Relaxed point defects in ZnSc2S4 (Fd-3m)

Each is one defect in a periodic cell, named by the atoms that it adds and removes. Nearby atoms may have rearranged, and its site needn't be the most stable one. Unless it was free, the lattice is the bulk crystal's, which may come from another functional.

Sc in place of one Zn atom (S64Sc33Zn15, charge +1), relaxed in r2SCAN:
112
Lattice="10.4907 -10.4907 0 10.4907 0 10.4907 0 -10.4907 10.4907" pbc="T T T"
Sc 5.242 -7.86 2.631
S 7.826 -7.922 2.569
Sc 2.633 -5.251 2.63
S 2.571 -2.667 2.57
S 10.406 -10.579 2.709
S 5.201 -5.292 2.669
Zn 9.176 -6.554 3.933
Zn 3.939 -1.317 3.935
S 10.444 -13.073 5.203
S 7.91 -10.539 5.203
Sc 2.633 -7.861 5.24
S 5.202 -7.821 5.199
S 2.673 -5.291 5.199
Sc 5.252 -5.242 5.248
Sc 7.865 -2.629 5.248
Sc 10.482 -10.502 5.302
S 13.063 -10.44 5.288
S 10.544 -7.921 5.289
Sc 13.125 -7.859 5.303
S 7.825 -5.202 5.289
S 5.292 -2.669 5.29
Zn 11.811 -14.426 6.557
Zn 6.558 -9.175 6.558
S 7.82 -13.161 7.821
S 10.541 -10.442 7.839
S 2.57 -7.922 7.827
S 13.066 -7.917 7.84
S 5.294 -5.199 7.82
S 7.823 -2.67 7.822
S 10.443 -15.777 7.907
Sc 5.248 -13.115 7.865
S 13.163 -13.07 7.911
S 5.205 -10.538 7.908
Sc 13.123 -10.501 7.871
S 15.692 -10.541 7.911
Sc 10.483 -7.86 7.872
S 7.914 -7.821 7.911
S 10.443 -5.292 7.911
Sc 7.866 -5.243 7.862
Sc 5.25 -2.627 7.862
Zn 9.173 -11.809 9.169
Zn 3.94 -6.552 9.17
Zn 14.432 -6.55 9.168
Zn 9.175 -1.317 9.171
S 10.4 -18.269 10.4
S 7.909 -15.777 10.442
S 5.205 -13.073 10.443
S 15.693 -13.071 10.44
S 2.712 -10.581 10.403
S 13.161 -10.538 10.443
S 10.445 -7.823 10.443
S 7.914 -5.291 10.44
Sc 10.48 -15.676 10.478
S 13.062 -15.695 10.542
S 10.54 -13.141 10.538
Sc 13.123 -13.11 10.481
Sc 5.305 -10.502 10.479
Sc 15.733 -10.501 10.481
S 7.842 -10.445 10.538
S 18.318 -10.439 10.542
S 5.289 -7.921 10.543
Sc 7.874 -7.861 10.481
S 15.763 -7.917 10.538
Sc 18.298 -7.858 10.478
Sc 10.483 -5.251 10.481
S 13.067 -5.22 10.538
S 10.544 -2.666 10.542
Sc 13.125 -2.683 10.479
Sc 11.803 -19.669 11.792
Zn 6.558 -14.425 11.808
Zn 17.05 -14.427 11.795
Zn 11.804 -9.181 11.803
S 10.546 -15.694 13.059
Sc 13.126 -15.679 13.124
Sc 10.483 -13.11 13.122
S 13.066 -13.142 13.065
Sc 7.873 -10.501 13.121
Sc 18.302 -10.503 13.123
S 5.29 -10.437 13.06
S 15.766 -10.442 13.064
Sc 5.306 -7.857 13.124
S 7.842 -7.918 13.064
S 10.542 -5.218 13.064
Sc 10.48 -2.682 13.123
S 13.202 -18.273 13.201
S 15.696 -15.778 13.159
S 7.914 -13.07 13.16
S 18.4 -13.074 13.158
S 10.444 -10.539 13.159
S 13.161 -7.823 13.158
Zn 14.432 -11.809 14.427
Zn 9.174 -6.551 14.426
S 15.697 -18.312 15.695
S 13.162 -15.777 15.694
Sc 15.74 -15.733 15.738
S 10.444 -13.07 15.69
Sc 18.356 -13.117 15.738
S 7.914 -10.541 15.69
Sc 10.484 -10.501 15.731
S 18.314 -15.691 15.782
S 15.783 -13.16 15.784
S 13.067 -10.445 15.763
S 10.54 -7.917 15.761
Zn 17.049 -19.679 17.047
Zn 11.798 -14.426 17.049
S 15.785 -15.687 18.311
Sc 13.126 -10.503 18.299
S 10.546 -10.437 18.317
Sc 10.479 -7.856 18.296
S 18.399 -18.312 18.397
Sc 18.357 -15.734 18.355
S 13.161 -13.073 18.398
